Relaxed structures from a DFT study of Sn on Sc's site in ScAl7N8 (Cm)

They can include metastable forms and reference structures, such as a clean host or a free molecule. Learned potentials proposed many of the starting structures, and made any amorphous part.

A periodic cell (Al28N32Sc3Sn, charge +1), relaxed in r2SCAN:
64
Lattice="-5.0116 6.3218 5.4805 5.0116 6.3218 -5.4805 -5.0257 6.3218 -5.484" pbc="T T T"
Al 0.03 11.051 -8.202
N -0.636 9.493 -7.435
Al -2.518 9.485 -7.327
Al -2.451 12.643 -7.305
N -0.53 12.643 -7.307
Al -2.517 15.801 -7.327
N -2.954 6.322 -5.482
Al 0.032 6.321 -5.457
N 1.972 6.321 -5.466
Al -4.983 9.496 -5.469
N -3.037 9.478 -5.467
Sc -0.016 9.489 -5.491
N 2.059 9.48 -5.48
N -2.962 12.643 -5.483
Al -4.982 15.791 -5.469
N -3.037 15.808 -5.467
N -0.583 7.807 -4.5
Al -2.452 7.91 -4.525
Al 2.515 7.913 -4.539
N -5.606 7.969 -4.513
N -5.608 10.956 -4.494
Al -2.474 11.082 -4.538
N -0.59 11.16 -4.483
Al -2.474 14.205 -4.538
N -5.608 14.331 -4.495
N -5.606 17.317 -4.512
N -3.08 4.729 -2.73
Al 0.031 4.763 -2.733
N 1.939 4.755 -2.726
Al -4.982 7.913 -2.722
N -3.08 7.915 -2.73
Al 0.031 7.879 -2.733
N 1.939 7.888 -2.726
Al -4.985 11.038 -2.738
N -3.077 11.049 -2.723
Al 0.038 11.062 -2.741
Al -4.985 14.249 -2.738
N -3.077 14.237 -2.724
N -5.647 9.472 -1.955
N -0.626 6.321 -1.937
Al -7.436 12.643 -1.854
N -0.622 12.643 -1.91
Al -2.44 3.16 -1.824
N -0.522 3.159 -1.823
Al -2.508 6.322 -1.84
Al -2.439 9.483 -1.823
N -0.521 9.484 -1.823
N -5.534 12.644 -1.825
Al -2.544 12.643 -1.84
Al -4.981 6.321 0.029
N -3.028 6.321 0.017
Sc -0.013 6.321 0.005
Sc -5.028 9.476 -0.01
N -2.953 9.485 0.001
Sn -10.006 12.643 -0.007
Al -2.465 4.725 0.941
Al -2.465 7.918 0.942
Al -2.496 11.051 0.942
N -5.602 7.804 0.997
Al -7.464 11.056 0.955
N -5.595 11.158 0.981
Al -4.974 7.902 2.739
N -3.072 4.758 2.761
N -3.073 7.885 2.762

A periodic cell (Al28N32Sc3Sn, charge -1), relaxed in r2SCAN:
64
Lattice="-5.0116 6.3218 5.4805 5.0116 6.3218 -5.4805 -5.0257 6.3218 -5.484" pbc="T T T"
Al -0.003 11.058 -8.228
N -0.644 9.484 -7.431
Al -2.521 9.47 -7.309
Al -2.445 12.645 -7.273
N -0.527 12.645 -7.277
Sn -4.906 6.324 -5.478
N 1.826 6.323 -5.453
Sc -0.002 9.522 -5.487
N 2.049 9.495 -5.483
Sc -5.042 12.645 -5.454
N -2.966 12.645 -5.454
Al -0.216 6.323 -5.445
Al -5.012 9.432 -5.437
N -3.041 9.46 -5.446
N -3.041 15.829 -5.446
Al -5.012 15.857 -5.436
Al -2.373 7.889 -4.527
Al 2.434 7.885 -4.53
N -5.734 7.984 -4.47
N -5.611 10.94 -4.513
Al -2.473 11.071 -4.52
N -0.593 11.173 -4.469
Al -2.473 14.218 -4.52
N -5.611 14.349 -4.513
N -5.733 17.306 -4.47
N -0.476 7.929 -4.406
Al -4.973 11.022 -2.765
Al -4.973 14.267 -2.765
N -3.087 4.735 -2.737
Al 0.052 4.738 -2.666
N 1.94 4.759 -2.665
Al -5.014 7.909 -2.747
N -3.087 7.911 -2.737
Al 0.052 7.907 -2.666
N 1.94 7.887 -2.665
N -3.082 11.019 -2.726
Al 0.003 11.103 -2.699
N -3.082 14.269 -2.726
N -5.654 9.484 -1.95
N -5.447 12.645 -1.976
N -0.636 6.323 -1.913
Al -7.365 12.645 -1.855
N -0.753 12.644 -1.928
N -0.529 3.142 -1.786
Al -2.442 3.167 -1.817
Al -2.52 6.323 -1.843
Al -7.532 9.497 -1.828
Al -2.442 9.478 -1.817
N -0.528 9.504 -1.786
Al -2.627 12.644 -1.802
Al -4.981 6.323 0.05
N -3.028 6.323 0.024
Sc -5.013 9.445 -0.006
N -2.962 9.472 -0.003
N -7.201 12.644 -0.021
Al -2.466 4.718 0.95
N -5.605 7.795 1.012
Al -2.466 7.928 0.95
Al -7.385 11.078 0.953
Al -2.578 11.082 0.95
N -5.488 11.038 1.074
N -3.084 4.767 2.764
Al -5.008 7.864 2.782
N -3.085 7.878 2.764

A periodic cell (Al28N32Sc3Sn, charge -3), relaxed in r2SCAN:
64
Lattice="-5.0116 6.3218 5.4805 5.0116 6.3218 -5.4805 -5.0257 6.3218 -5.484" pbc="T T T"
Al -0.028 11.074 -8.201
N -0.641 9.482 -7.401
Al -2.517 9.478 -7.3
Al -2.456 12.643 -7.26
N -0.534 12.654 -7.234
Al -0.219 6.319 -5.462
N 1.784 6.332 -5.459
N 1.981 9.512 -5.519
Sc -5.03 12.693 -5.453
N -2.89 15.719 -5.471
Al -4.931 16.057 -5.478
Al -5.014 9.372 -5.424
N -3.014 9.481 -5.443
Sc -0.067 9.513 -5.438
N -2.952 12.623 -5.435
Al -2.506 7.809 -4.582
N -5.582 10.959 -4.558
N -5.579 14.44 -4.554
Al 2.394 7.899 -4.529
Al -2.445 11.067 -4.496
Al -2.422 14.173 -4.507
N -0.542 7.891 -4.404
N -5.863 8.09 -4.408
N -0.566 11.181 -4.395
N -5.847 17.319 -4.355
N -3.101 4.735 -2.763
Al -5.02 7.894 -2.796
Al -4.954 11.023 -2.802
Al -4.963 14.302 -2.803
N -3.093 7.911 -2.723
Al 0 7.901 -2.668
N 1.887 7.867 -2.65
N -3.067 11.034 -2.714
N -3.075 14.269 -2.733
Al 0.016 4.736 -2.65
N 1.891 4.76 -2.627
Al 0.057 11.112 -2.568
N -5.418 12.661 -2.051
N -5.614 9.498 -1.964
Al -2.531 6.326 -1.854
N -0.658 6.315 -1.901
Al -7.489 9.468 -1.861
Al -7.317 12.617 -1.932
N -0.73 12.695 -1.892
N -0.548 3.142 -1.782
Al -2.462 3.169 -1.827
Al -2.46 9.475 -1.805
N -0.57 9.476 -1.795
Al -2.597 12.659 -1.78
N -7.144 12.604 -0.119
N -3.003 6.333 0.023
Sc -5.083 9.435 0.001
N -3.021 9.491 0
Sn -9.708 12.48 -0.01
Al -4.951 6.309 0.09
Al -2.438 4.696 0.91
Al -2.438 7.974 0.93
Al -7.433 11.051 0.87
Al -2.636 11.097 0.974
N -5.562 7.766 1.052
N -5.506 11.047 1.086
N -3.027 4.736 2.708
Al -4.986 7.873 2.816
N -3.059 7.884 2.755

A periodic cell (Al28N32Sc3Sn, charge -3, atomic moments summing to 0.9 μB), relaxed in r2SCAN:
64
Lattice="-5.0116 6.3218 5.4805 5.0116 6.3218 -5.4805 -5.0257 6.3218 -5.484" pbc="T T T"
Al 0.011 11.1 -8.281
N -0.632 9.502 -7.455
Al -2.505 9.481 -7.333
Al -2.449 12.644 -7.274
N -0.534 12.643 -7.254
Sn -4.697 6.325 -5.469
Al -0.212 6.32 -5.465
N 1.781 6.322 -5.469
Al -4.981 9.334 -5.469
N -2.981 9.494 -5.46
Sc -0.054 9.524 -5.49
N 1.996 9.488 -5.506
Sc -5.032 12.641 -5.458
N -2.985 15.793 -5.46
Al -4.982 15.951 -5.468
N -2.953 12.645 -5.448
Al -2.436 7.853 -4.559
N -5.596 10.904 -4.569
N -5.593 14.38 -4.57
Al 2.399 7.882 -4.541
Al -2.447 11.081 -4.511
Al -2.444 14.208 -4.511
N -0.501 7.92 -4.409
N -5.82 8.014 -4.446
N -0.569 11.179 -4.441
N -5.816 17.276 -4.449
Al -5 7.864 -2.8
Al -4.99 11.002 -2.809
Al -4.99 14.285 -2.808
N -3.068 4.721 -2.721
Al 0.026 4.733 -2.673
N 1.91 4.767 -2.662
N -3.067 7.922 -2.72
Al 0.025 7.909 -2.673
N 1.908 7.876 -2.66
N -3.107 11.013 -2.741
N -3.107 14.274 -2.743
Al 0.026 11.127 -2.633
N -5.643 9.463 -1.973
N -5.454 12.643 -2.049
N -0.821 12.644 -1.97
Al -2.517 6.321 -1.854
N -0.638 6.321 -1.912
Al -7.517 9.484 -1.851
Al -7.392 12.643 -1.887
N -0.547 3.146 -1.802
Al -2.452 3.153 -1.82
Al -2.45 9.49 -1.821
N -0.545 9.497 -1.802
Al -2.647 12.644 -1.814
N -7.123 12.641 -0.08
N -3.012 6.322 0.013
Sc -5.061 9.44 -0.009
N -3.012 9.477 -0.026
Al -4.966 6.321 0.068
Al -2.452 4.688 0.91
Al -2.449 7.954 0.91
Al -7.445 11.109 0.923
Al -2.61 11.084 0.938
N -5.578 7.786 1.039
N -5.513 11.042 1.071
N -3.052 4.743 2.713
N -3.052 7.9 2.712
Al -4.985 7.839 2.848

A periodic cell (Al28N32Sc3Sn, charge -2, atomic moments summing to 0.4 μB), relaxed in r2SCAN:
64
Lattice="-5.0116 6.3218 5.4805 5.0116 6.3218 -5.4805 -5.0257 6.3218 -5.484" pbc="T T T"
Al -0.015 11.075 -8.255
N -0.639 9.488 -7.448
Al -2.515 9.487 -7.327
N -0.536 12.649 -7.26
Al -2.455 12.652 -7.272
Al -0.217 6.333 -5.461
N 1.8 6.328 -5.462
Sn -4.806 6.404 -5.512
Al -4.98 9.335 -5.47
N -2.985 9.514 -5.457
Sc -0.033 9.532 -5.497
N 2.019 9.493 -5.491
Sc -5.044 12.631 -5.456
N -3.026 15.82 -5.452
N -2.965 12.66 -5.45
Al -5.012 15.909 -5.439
Al -2.394 7.908 -4.567
Al 2.406 7.886 -4.526
N -5.599 10.896 -4.547
Al -2.456 11.096 -4.519
N -0.578 11.186 -4.464
Al -2.46 14.225 -4.512
N -5.602 14.36 -4.547
N -5.794 17.299 -4.457
N -0.486 7.935 -4.407
N -5.789 7.983 -4.411
N -3.097 7.917 -2.755
Al -4.978 11.012 -2.794
Al -4.973 14.278 -2.794
N -3.099 4.747 -2.742
Al 0.022 4.749 -2.677
N 1.911 4.775 -2.665
Al -5.03 7.91 -2.735
Al 0.033 7.917 -2.664
N 1.914 7.892 -2.654
N -3.091 11.023 -2.737
Al 0.008 11.1 -2.694
N -3.086 14.271 -2.727
N -5.44 12.646 -2.022
Al -2.527 6.328 -1.856
N -0.647 6.335 -1.913
N -5.657 9.494 -1.938
N -0.763 12.613 -1.936
Al -7.353 12.669 -1.896
Al -2.458 3.179 -1.824
N -0.559 3.168 -1.803
Al -7.533 9.5 -1.83
Al -2.456 9.486 -1.828
N -0.543 9.509 -1.791
Al -2.626 12.643 -1.802
N -7.166 12.678 -0.074
N -3.019 6.324 0.015
Sc -5.05 9.455 0.016
N -2.997 9.477 -0.024
Al -4.971 6.336 0.064
Al -2.454 4.703 0.932
Al -2.456 7.946 0.92
Al -7.455 11.126 0.913
Al -2.6 11.088 0.942
N -5.593 7.794 1.049
N -5.528 11.065 1.067
N -3.057 7.901 2.722
N -3.076 4.771 2.75
Al -4.985 7.86 2.852

A periodic cell (Al28N32Sc3Sn, atomic moments summing to 0.6 μB), relaxed in r2SCAN:
64
Lattice="-5.0116 6.3218 5.4805 5.0116 6.3218 -5.4805 -5.0257 6.3218 -5.484" pbc="T T T"
Al 0.029 11.081 -8.238
N -0.638 9.511 -7.469
Al -2.518 9.484 -7.331
Al -2.445 12.646 -7.292
N -0.527 12.648 -7.286
Sn -4.929 6.476 -5.574
Al -0.009 6.316 -5.454
N 1.932 6.333 -5.468
Al -4.987 9.441 -5.461
N -3.021 9.476 -5.464
Sc -0.028 9.486 -5.517
N 2.038 9.488 -5.483
Sc -5.035 12.643 -5.473
N -2.958 12.643 -5.47
Al -4.985 15.841 -5.468
N -3.037 15.807 -5.455
N -5.573 17.408 -4.556
N -0.563 7.822 -4.483
Al -2.438 7.894 -4.526
Al 2.477 7.916 -4.52
N -5.608 10.948 -4.506
Al -2.47 11.075 -4.535
N -0.585 11.145 -4.506
Al -2.462 14.209 -4.53
N -5.597 14.352 -4.513
N -5.699 8.03 -4.406
Al 0.023 11.053 -2.753
Al -4.988 14.261 -2.754
N -3.078 4.729 -2.723
Al 0.049 4.758 -2.72
N 1.957 4.764 -2.727
Al -4.997 7.926 -2.695
N -3.083 7.915 -2.724
Al 0.027 7.881 -2.718
N 1.921 7.887 -2.694
Al -5 11.032 -2.744
N -3.105 11.03 -2.735
N -3.09 14.247 -2.727
N -0.722 12.589 -2.009
N -0.627 6.317 -1.931
N -5.651 9.49 -1.913
N -5.523 12.652 -1.851
Al -2.444 3.16 -1.819
N -0.532 3.17 -1.822
Al -2.509 6.32 -1.839
Al -7.531 9.483 -1.83
Al -2.44 9.489 -1.826
N -0.526 9.479 -1.824
Al -7.429 12.644 -1.841
Al -2.585 12.632 -1.845
Al -4.978 6.322 0.042
N -3.024 6.324 0.019
Sc -4.995 9.47 0.015
N -2.922 9.499 0.005
N -7.791 12.6 0.022
Al -2.466 4.72 0.943
Al -2.452 7.924 0.939
Al -2.462 11.089 0.927
N -5.591 7.804 1.012
Al -7.433 11.037 0.97
N -5.559 11.133 1.005
N -3.06 7.885 2.748
N -3.077 4.757 2.763
Al -4.979 7.869 2.788

A periodic cell (Al56N64Sc7Sn, charge +1), relaxed in r2SCAN:
128
Lattice="-10.0372 -6.3218 -0.0035 10.0372 -6.3218 0.0035 0.0141 -6.3218 10.9645" pbc="T T T"
N -2.949 -9.485 0
Al 0.039 -9.466 0.016
N 1.982 -9.492 0.018
Sn -10.009 -6.323 -0.004
N -7.96 -6.322 -0.002
Al -4.959 -6.322 0.027
N -3.019 -6.322 0.016
N 2.063 -6.322 0.001
Al 5.027 -6.322 0.03
N 6.985 -6.322 0.02
N -2.95 -3.158 0
Al 0.039 -3.178 0.015
N 1.982 -3.152 0.018
Al -2.507 -11.051 0.945
Al -2.464 -7.918 0.948
Al 2.55 -7.887 0.95
Al 7.53 -7.915 0.948
Al 2.55 -4.757 0.95
Al -2.464 -4.725 0.948
Al 2.578 -11.055 0.961
N -0.588 -10.987 0.978
N -0.58 -8.007 0.99
Al -7.46 -7.91 0.958
N -5.595 -7.802 0.983
N 4.433 -7.813 0.99
N -5.594 -4.841 0.982
N 4.433 -4.83 0.989
N -0.581 -4.636 0.99
N -0.589 -1.657 0.978
Al -4.993 -11.081 2.748
N -8.099 -7.915 2.747
Al -4.982 -7.882 2.749
Al 0.034 -7.92 2.749
Al -4.982 -4.761 2.749
Al 0.034 -4.723 2.749
N -3.079 -11.079 2.754
N 1.938 -11.051 2.751
Al 0.038 -11.047 2.768
Al -9.999 -7.919 2.765
N -3.077 -7.887 2.755
N 1.94 -7.917 2.759
Al 5.045 -7.884 2.752
N 6.958 -7.887 2.758
N -3.077 -4.757 2.755
N 1.94 -4.726 2.759
N -0.629 -9.49 3.532
N -5.645 -6.322 3.541
N 4.393 -6.322 3.548
N -0.628 -3.153 3.533
Al 2.515 -12.644 3.644
Al -2.514 -9.481 3.639
Al 7.523 -9.484 3.643
Al 2.51 -6.322 3.644
Al -2.441 -12.644 3.659
N -0.519 -12.643 3.655
Al -7.453 -9.486 3.658
N -5.537 -9.481 3.661
Al 2.585 -9.479 3.661
N 4.501 -9.484 3.664
Al -2.435 -6.322 3.657
N -0.516 -6.321 3.664
N -2.943 -12.644 5.481
Al 0.042 -12.644 5.513
N 1.993 -12.643 5.496
Sc 5.016 -12.643 5.481
N -7.973 -9.485 5.478
Al -4.977 -9.482 5.51
N -3.022 -9.481 5.496
Sc -0.007 -9.478 5.478
N 2.065 -9.48 5.481
Al 5.06 -9.483 5.513
N 7.016 -9.485 5.5
Sc 10.029 -9.488 5.481
N -2.949 -6.322 5.479
Al 0.039 -6.322 5.512
N 1.99 -6.322 5.501
Sc 5.02 -6.321 5.483
Al -2.459 -14.21 6.426
Al 2.557 -14.24 6.426
Al -2.459 -11.077 6.426
Al 7.57 -11.08 6.43
Al -7.477 -11.048 6.421
Al 2.557 -11.046 6.426
Al -2.467 -7.885 6.426
Al 2.561 -7.917 6.425
N -0.573 -14.133 6.468
N -0.573 -11.154 6.468
N -5.595 -10.969 6.47
N 4.441 -10.968 6.471
N -5.597 -7.996 6.467
N 4.442 -7.996 6.474
N -0.581 -7.801 6.484
N -0.581 -4.842 6.484
Al -4.972 -14.245 8.226
N -3.065 -14.239 8.239
Al 0.044 -14.204 8.227
N 1.95 -14.214 8.24
Al -9.992 -11.062 8.219
N -8.091 -11.084 8.243
Al 0.044 -11.084 8.227
N 1.95 -11.074 8.24
N 6.966 -11.051 8.244
Al -4.972 -11.042 8.226
N -3.065 -11.049 8.239
Al 5.052 -11.044 8.229
Al -4.986 -7.921 8.225
N -3.072 -7.915 8.24
Al 0.045 -7.904 8.222
N 1.946 -7.882 8.246
N -0.611 -12.644 9.027
N -5.635 -9.484 9.026
N 4.403 -9.481 9.03
Al -2.431 -15.804 9.138
N -0.51 -15.809 9.147
Al 2.523 -15.804 9.122
Al -7.419 -12.644 9.11
N -5.521 -12.643 9.148
Al -2.493 -12.644 9.121
Al 2.586 -12.644 9.139
N 4.505 -12.643 9.145
Al 7.491 -12.644 9.13
Al -2.431 -9.483 9.138
N -0.511 -9.479 9.146
Al 2.523 -9.484 9.122
N -0.62 -6.322 9.053
Sc 0.003 -12.644 10.963
Sc -5.009 -9.482 10.957
Sc 5.028 -9.483 10.96

A periodic cell (Al56N64Sc7Sn, charge -1), relaxed in r2SCAN:
128
Lattice="-10.0372 -6.3218 -0.0035 10.0372 -6.3218 0.0035 0.0141 -6.3218 10.9645" pbc="T T T"
Al 0.016 -9.509 0.037
N 1.982 -9.501 0.024
Al -5.202 -6.321 0.025
N -3.044 -6.322 0.019
Sc -0.052 -6.322 0.005
N 2.036 -6.322 0.005
Al 4.999 -6.322 0.042
N 6.921 -6.322 0.023
Al 0.016 -3.134 0.037
N 1.982 -3.143 0.025
Al -2.512 -11.068 0.943
Al 2.67 -11.067 0.948
Al -7.366 -7.898 0.945
Al -2.503 -7.911 0.939
Al 2.528 -7.895 0.948
Al 7.526 -7.897 0.947
Al -2.503 -4.732 0.94
Al 2.528 -4.748 0.948
N -0.663 -10.976 1.004
N -0.596 -8.011 0.993
N -5.465 -7.922 1.048
N 4.406 -7.803 1.006
N 4.406 -4.84 1.005
N -5.466 -4.721 1.048
N -0.596 -4.632 0.994
N -0.662 -1.667 1.003
Al 0.04 -11.058 2.732
N 1.956 -11.055 2.737
Al -9.997 -7.907 2.728
N -8.082 -7.911 2.734
Al 0.024 -7.928 2.747
Al 0.024 -4.716 2.748
N -3.099 -11.081 2.766
Al -4.933 -7.902 2.784
N -3.036 -7.89 2.788
N 1.933 -7.921 2.764
Al 5.032 -7.886 2.76
N 6.938 -7.885 2.77
N -3.036 -4.754 2.788
Al 5.032 -4.757 2.76
Al -4.933 -4.742 2.784
N 1.933 -4.723 2.764
N -0.61 -9.5 3.546
N -5.622 -6.322 3.544
N -0.61 -3.144 3.546
Al 2.53 -12.644 3.628
Al -2.492 -9.494 3.642
Al 7.545 -9.472 3.646
Al 2.499 -6.322 3.645
N 4.381 -6.322 3.559
Al -2.438 -12.644 3.655
N -0.517 -12.644 3.66
Al -7.454 -9.477 3.655
N -5.537 -9.485 3.683
Al 2.584 -9.489 3.658
N 4.5 -9.481 3.686
Al -2.413 -6.322 3.676
N -0.501 -6.322 3.673
Sc -5.013 -12.644 5.485
N -2.936 -12.644 5.483
Al 0.049 -12.644 5.503
N 2 -12.644 5.49
Sc 5.019 -12.644 5.487
N -7.972 -9.482 5.479
Al -4.971 -9.48 5.509
N -3.013 -9.481 5.5
Sc -0.001 -9.477 5.484
N 2.066 -9.484 5.482
Al 5.066 -9.486 5.512
N 7.024 -9.484 5.504
N -2.943 -6.322 5.495
Al 0.047 -6.322 5.522
N 1.996 -6.322 5.504
Sc -0.001 -3.167 5.484
Al -2.443 -14.21 6.427
Al 2.552 -14.24 6.429
Al -2.443 -11.078 6.427
Al 7.578 -11.08 6.446
Al -7.473 -11.046 6.427
Al 2.551 -11.047 6.429
Al -2.459 -7.885 6.442
Al 2.564 -7.919 6.431
N -0.561 -14.13 6.466
N -0.561 -11.157 6.466
N -5.591 -10.958 6.451
N 4.434 -10.971 6.469
N -5.603 -7.995 6.465
N 4.446 -8.008 6.454
N -0.576 -7.806 6.483
N -0.575 -4.838 6.483
N -3.04 -14.259 8.227
Al 0.029 -14.207 8.237
N 1.94 -14.215 8.242
N -8.09 -11.095 8.236
Al 0.029 -11.08 8.237
N 1.94 -11.072 8.242
Al -4.942 -11.032 8.197
N -3.04 -11.029 8.227
Al 5.031 -11.038 8.231
N 6.932 -11.043 8.243
Al -5.006 -7.928 8.227
N -3.105 -7.922 8.239
N 1.947 -7.871 8.24
Al 5.095 -7.934 8.2
Al 0.035 -7.864 8.251
Al 0.035 -4.78 8.251
N -5.418 -12.644 9.006
N -0.633 -12.644 9.024
N -5.652 -9.497 9.009
N 4.385 -9.469 9.013
N -0.728 -6.322 9.008
Al -2.423 -15.815 9.139
N -0.508 -15.815 9.145
Al 2.507 -15.822 9.128
Al -7.342 -12.644 9.114
Al -2.54 -12.644 9.139
Al 2.563 -12.644 9.146
N 4.479 -12.644 9.147
Al 7.462 -12.644 9.14
Al -2.423 -9.472 9.139
N -0.508 -9.473 9.146
Al 2.507 -9.466 9.129
Sc 5.051 -15.764 10.946
Sn -9.845 -12.643 10.936
Sc 5.051 -9.522 10.946
N -2.932 -15.818 10.954
N -7.169 -12.644 10.95
N -2.932 -9.469 10.954

A periodic cell (Al28N32Sc3Sn, charge +1), relaxed in HSE06:
64
Lattice="-5.0116 6.3218 5.4805 5.0116 6.3218 -5.4805 -5.0257 6.3218 -5.484" pbc="T T T"
Al 0.025 11.046 -8.196
N -0.635 9.488 -7.424
Al -2.52 9.483 -7.33
Al -2.451 12.643 -7.307
N -0.53 12.644 -7.308
Al -2.521 15.804 -7.329
N -2.941 6.321 -5.479
Al 0.042 6.322 -5.454
N 1.983 6.322 -5.464
Al -4.982 9.503 -5.47
N -3.035 9.476 -5.467
Sc -0.014 9.489 -5.488
N 2.054 9.481 -5.482
N -2.969 12.643 -5.485
Al -4.983 15.783 -5.471
N -3.036 15.811 -5.467
N -0.576 7.811 -4.504
Al -2.446 7.911 -4.522
Al 2.515 7.918 -4.536
N -5.603 7.977 -4.509
N -5.606 10.964 -4.498
Al -2.475 11.082 -4.539
N -0.589 11.155 -4.491
Al -2.475 14.204 -4.539
N -5.606 14.322 -4.497
N -5.603 17.31 -4.511
N -3.084 4.728 -2.73
Al 0.028 4.765 -2.733
N 1.938 4.754 -2.726
Al -4.986 7.919 -2.714
N -3.083 7.913 -2.73
Al 0.028 7.878 -2.733
N 1.938 7.889 -2.725
Al -4.99 11.039 -2.737
N -3.08 11.051 -2.726
Al 0.032 11.06 -2.746
Al -4.99 14.247 -2.737
N -3.08 14.238 -2.726
N -0.623 6.322 -1.927
N -5.647 9.477 -1.943
Al -7.436 12.643 -1.857
N -0.625 12.643 -1.917
Al -2.44 3.159 -1.826
N -0.522 3.16 -1.822
Al -2.507 6.321 -1.842
Al -2.441 9.484 -1.827
N -0.523 9.483 -1.823
N -5.534 12.643 -1.819
Al -2.549 12.644 -1.841
Al -4.981 6.322 0.028
N -3.026 6.322 0.015
Sc -0.011 6.322 0.006
Sc -5.025 9.476 -0.008
N -2.958 9.484 -0.002
Sn -10.001 12.644 -0.012
Al -2.466 4.725 0.944
Al -2.466 7.919 0.943
Al -2.496 11.047 0.943
N -5.6 7.81 0.99
Al -7.456 11.053 0.96
N -5.587 11.153 0.976
Al -4.979 7.905 2.735
N -3.077 4.76 2.761
N -3.077 7.883 2.761

A periodic cell (Al28N32Sc3Sn, charge -1), relaxed in HSE06:
64
Lattice="-5.0116 6.3218 5.4805 5.0116 6.3218 -5.4805 -5.0257 6.3218 -5.484" pbc="T T T"
Al -0.005 11.055 -8.227
N -0.642 9.483 -7.422
Al -2.523 9.468 -7.308
Al -2.446 12.645 -7.273
N -0.529 12.645 -7.28
Sn -4.899 6.323 -5.483
N 1.843 6.323 -5.453
Sc -0.003 9.524 -5.486
N 2.042 9.5 -5.485
Sc -5.043 12.645 -5.454
N -2.974 12.645 -5.454
Al -0.199 6.323 -5.44
Al -5.013 9.432 -5.437
N -3.04 9.46 -5.446
N -3.04 15.83 -5.446
Al -5.013 15.857 -5.437
Al -2.371 7.888 -4.526
Al 2.429 7.891 -4.53
N -5.736 7.98 -4.472
N -5.609 10.945 -4.518
Al -2.473 11.071 -4.521
N -0.591 11.169 -4.474
Al -2.473 14.218 -4.521
N -5.609 14.344 -4.518
N -5.735 17.309 -4.472
N -0.473 7.933 -4.41
Al -4.977 11.021 -2.766
Al -4.977 14.268 -2.766
N -3.089 4.738 -2.738
Al 0.049 4.739 -2.667
N 1.939 4.757 -2.664
Al -5.017 7.912 -2.746
N -3.089 7.908 -2.738
Al 0.049 7.907 -2.667
N 1.939 7.888 -2.664
N -3.085 11.018 -2.727
Al 0.001 11.103 -2.701
N -3.085 14.271 -2.727
N -5.447 12.645 -1.974
N -0.632 6.323 -1.904
N -5.654 9.484 -1.941
N -0.758 12.645 -1.927
N -0.531 3.14 -1.786
Al -2.444 3.17 -1.819
Al -2.52 6.323 -1.843
Al -7.535 9.499 -1.828
Al -2.444 9.476 -1.819
N -0.531 9.505 -1.787
Al -7.365 12.645 -1.846
Al -2.632 12.645 -1.807
Al -4.981 6.323 0.048
N -3.027 6.323 0.025
Sc -5.014 9.444 -0.006
N -2.97 9.468 -0.004
N -7.174 12.644 -0.015
Al -2.466 4.718 0.953
N -5.602 7.799 1.006
Al -2.466 7.927 0.953
Al -7.382 11.079 0.954
Al -2.582 11.077 0.95
N -5.484 11.034 1.071
N -3.085 4.769 2.766
Al -5.01 7.864 2.779
N -3.085 7.876 2.765

A periodic cell (Al28N32Sc3Sn, charge -2, net moment 1 μB), relaxed in HSE06:
64
Lattice="-5.0116 6.3218 5.4805 5.0116 6.3218 -5.4805 -5.0257 6.3218 -5.484" pbc="T T T"
Al -0.018 11.075 -8.256
N -0.634 9.49 -7.437
Al -2.514 9.485 -7.327
N -0.539 12.648 -7.261
Al -2.457 12.653 -7.27
Al -0.206 6.332 -5.454
N 1.812 6.329 -5.462
Sn -4.813 6.39 -5.512
Al -4.98 9.346 -5.465
N -2.984 9.512 -5.458
Sc -0.029 9.533 -5.493
N 2.016 9.496 -5.492
Sc -5.045 12.633 -5.457
N -3.024 15.82 -5.452
N -2.975 12.659 -5.449
Al -5.012 15.908 -5.44
Al -2.387 7.908 -4.567
N -5.598 14.355 -4.55
Al 2.404 7.89 -4.524
N -5.598 10.909 -4.547
Al -2.457 11.095 -4.522
N -0.576 11.182 -4.467
Al -2.461 14.224 -4.515
N -5.793 17.301 -4.458
N -0.48 7.941 -4.408
N -5.788 7.977 -4.418
N -3.099 7.914 -2.759
Al -4.981 11.011 -2.792
Al -4.977 14.28 -2.793
N -3.101 4.747 -2.743
Al 0.019 4.748 -2.674
N 1.91 4.774 -2.663
Al -5.033 7.91 -2.737
Al 0.03 7.915 -2.663
N 1.913 7.894 -2.652
N -3.093 11.022 -2.74
Al 0.004 11.103 -2.692
N -3.087 14.273 -2.73
N -5.441 12.647 -2.021
Al -2.529 6.328 -1.857
N -0.646 6.334 -1.903
N -5.655 9.491 -1.932
N -0.769 12.617 -1.933
Al -7.352 12.67 -1.89
Al -2.457 3.18 -1.826
N -0.558 3.162 -1.8
Al -7.536 9.503 -1.83
Al -2.459 9.483 -1.832
N -0.546 9.51 -1.792
Al -2.634 12.643 -1.807
N -7.148 12.677 -0.068
N -3.019 6.326 0.015
Sc -5.048 9.455 0.014
N -3.003 9.475 -0.028
Al -4.973 6.336 0.062
Al -2.455 4.705 0.934
Al -2.456 7.948 0.921
Al -7.449 11.124 0.915
Al -2.6 11.084 0.944
N -5.591 7.8 1.037
N -5.52 11.059 1.066
N -3.057 7.901 2.722
N -3.077 4.774 2.751
Al -4.987 7.859 2.842
